Relaxed structures: P63/mmc Mg(0001) on Pm-3m LiTl(111)

7 cells of Mg(0001) on 3 of LiTl(111), with [5-4-10] along [1-21]; the film is strained by +1.1% and +1.1% in the plane and −0.4% along its normal. The learned potential PET-MAD placed the film on the substrate, for up to three pairs of terminations. DFT then relaxed up to 6 Å on each side of the interface, with the rest of the substrate held and the rest of the film rigid, and the same atoms of each slab alone.

The interface (Li18Mg35Tl18), relaxed in r2SCAN+rVV10:
71
Lattice="0 8.4012 0 -7.2756 -4.2006 0 0 0 38.4" pbc="T T F"
Li -4.863 -0.006 7.633
Li -0.012 -0.006 7.633
Li -2.438 4.195 7.633
Tl -4.859 2.795 8.531
Tl -0.008 2.794 8.531
Tl -2.434 6.995 8.531
Li -2.431 1.395 9.438
Li -4.857 5.596 9.438
Li -0.006 5.596 9.438
Tl -4.859 -0.005 10.446
Tl -0.009 -0.005 10.446
Tl -2.434 4.196 10.446
Li -2.433 -1.403 11.484
Li -4.858 2.797 11.484
Li -0.008 2.797 11.484
Tl -2.431 1.396 12.417
Tl -4.856 5.596 12.417
Tl -0.006 5.596 12.417
Li -4.868 -0.003 13.399
Li -0.011 -0.006 13.352
Li -2.428 4.204 13.391
Tl -2.459 -1.418 14.48
Tl -4.839 2.784 14.454
Tl -0.012 2.82 14.471
Li -4.859 -2.781 15.381
Li -7.26 1.381 15.379
Li -2.458 1.415 15.372
Tl -0.017 -0.005 16.191
Tl -4.85 0 16.442
Tl -2.443 4.216 16.358
Li -4.629 2.648 17.529
Li -2.718 -1.524 17.606
Li -7.264 -1.106 17.569
Tl -2.085 1.256 18.159
Tl -5.199 5.358 18.154
Tl -0.034 5.988 18.168
Mg -2.4 4.174 19.79
Mg -5.566 3.52 20.444
Mg -0.288 1.802 20.459
Mg -1.421 7.229 20.477
Mg -4.447 -1.782 20.584
Mg -6.585 0.51 20.598
Mg -3.545 1.186 20.588
Mg -3.786 3.024 23.016
Mg -0.711 3.562 23.034
Mg -2.724 5.946 23.04
Mg -5.883 -3.026 23.076
Mg -4.831 -0.034 23.106
Mg -1.709 0.562 23.077
Mg -6.897 2.387 23.075
Mg -4.501 -1.82 25.624
Mg -6.58 0.581 25.624
Mg -3.462 1.181 25.624
Mg -0.344 1.781 25.624
Mg -5.541 3.581 25.624
Mg -2.423 4.181 25.624
Mg -1.383 7.181 25.624
Mg -5.888 -3.022 28.209
Mg -4.848 -0.021 28.209
Mg -1.73 0.579 28.209
Mg -6.927 2.379 28.209
Mg -3.809 2.979 28.209
Mg -0.691 3.579 28.209
Mg -2.769 5.98 28.209
Mg -4.503 -1.821 30.812
Mg -6.581 0.579 30.812
Mg -3.463 1.18 30.812
Mg -0.345 1.78 30.812
Mg -5.542 3.58 30.812
Mg -2.424 4.18 30.812
Mg -1.385 7.181 30.812

The strained slab of P63/mmc Mg(0001) alone (Mg35), relaxed in r2SCAN+rVV10:
35
Lattice="0 8.4012 0 -7.2756 -4.2006 0 0 0 24" pbc="T T F"
Mg -4.493 -1.83 6.791
Mg -6.571 0.57 6.791
Mg -3.453 1.17 6.792
Mg -0.335 1.771 6.792
Mg -5.532 3.571 6.791
Mg -2.414 4.171 6.791
Mg -1.374 7.171 6.792
Mg -5.861 -3.018 9.432
Mg -4.822 -0.017 9.432
Mg -1.704 0.583 9.433
Mg -6.9 2.383 9.432
Mg -3.782 2.983 9.432
Mg -0.664 3.584 9.432
Mg -2.743 5.984 9.432
Mg -4.484 -1.822 11.998
Mg -6.563 0.579 11.998
Mg -3.445 1.179 11.998
Mg -0.327 1.779 11.998
Mg -5.524 3.579 11.998
Mg -2.405 4.179 11.998
Mg -1.366 7.179 11.998
Mg -5.871 -3.024 14.583
Mg -4.831 -0.023 14.583
Mg -1.713 0.577 14.583
Mg -6.91 2.377 14.583
Mg -3.792 2.977 14.583
Mg -0.674 3.577 14.583
Mg -2.752 5.978 14.583
Mg -4.486 -1.823 17.186
Mg -6.564 0.577 17.186
Mg -3.446 1.178 17.186
Mg -0.328 1.778 17.186
Mg -5.525 3.578 17.186
Mg -2.407 4.178 17.186
Mg -1.367 7.178 17.186

The interface (Li18Mg35Tl18), relaxed in r2SCAN+rVV10:
71
Lattice="0 8.4012 0 -7.2756 -4.2006 0 0 0 36" pbc="T T F"
Tl -2.431 -1.402 6.523
Tl -4.857 2.798 6.523
Tl -0.006 2.798 6.523
Li -2.429 1.396 7.503
Li -4.854 5.597 7.503
Li -0.004 5.597 7.503
Tl -4.855 -0.004 8.276
Tl -2.43 4.197 8.276
Tl -0.005 8.397 8.276
Li -2.431 -1.402 9.495
Li -4.856 2.799 9.495
Li -0.005 2.799 9.495
Tl -4.855 -2.801 10.329
Tl -2.43 1.399 10.329
Tl -0.004 5.6 10.329
Li -4.852 0.003 11.37
Li -0.002 0.003 11.37
Li -2.427 4.203 11.37
Tl -2.473 -1.386 12.374
Tl -4.858 2.819 12.47
Tl -0.013 2.813 12.502
Li -4.808 -2.774 13.599
Li -2.442 1.353 13.57
Li -0.063 5.644 13.601
Tl -7.238 -4.15 14.196
Tl -4.913 0.015 14.182
Tl -2.407 4.133 14.22
Li -2.406 7.001 15.193
Li -4.852 2.783 15.341
Li -7.271 -1.403 15.54
Tl -6.902 1.207 16.668
Tl -2.431 1.779 16.651
Tl -5.175 5.333 16.665
Li -0.443 8.137 16.848
Li -4.405 -0.279 16.851
Li -2.418 4.717 16.854
Mg -4.868 2.803 18.651
Mg -6.931 -3.169 19.23
Mg -5.929 -0.211 19.235
Mg -2.75 0.367 19.216
Mg -1.694 3.385 19.212
Mg -3.809 5.834 19.236
Mg -0.729 6.39 19.247
Mg -6.195 1.625 21.73
Mg -3.127 2.208 21.728
Mg -5.17 4.566 21.731
Mg -7.266 -1.399 21.772
Mg -4.138 -0.808 21.776
Mg -1.031 -0.19 21.786
Mg -2.066 5.194 21.779
Mg -6.926 -3.192 24.312
Mg -5.887 -0.192 24.312
Mg -2.768 0.408 24.312
Mg -4.847 2.809 24.312
Mg -1.729 3.409 24.312
Mg -3.808 5.809 24.312
Mg -0.69 6.409 24.312
Mg -7.273 -1.394 26.897
Mg -4.155 -0.794 26.897
Mg -1.037 -0.193 26.897
Mg -6.233 1.607 26.897
Mg -3.115 2.207 26.897
Mg -5.194 4.607 26.897
Mg -2.076 5.207 26.897
Mg -6.927 -3.193 29.5
Mg -5.888 -0.193 29.5
Mg -2.77 0.407 29.5
Mg -4.848 2.808 29.5
Mg -1.73 3.408 29.5
Mg -3.809 5.808 29.5
Mg -0.691 6.408 29.5
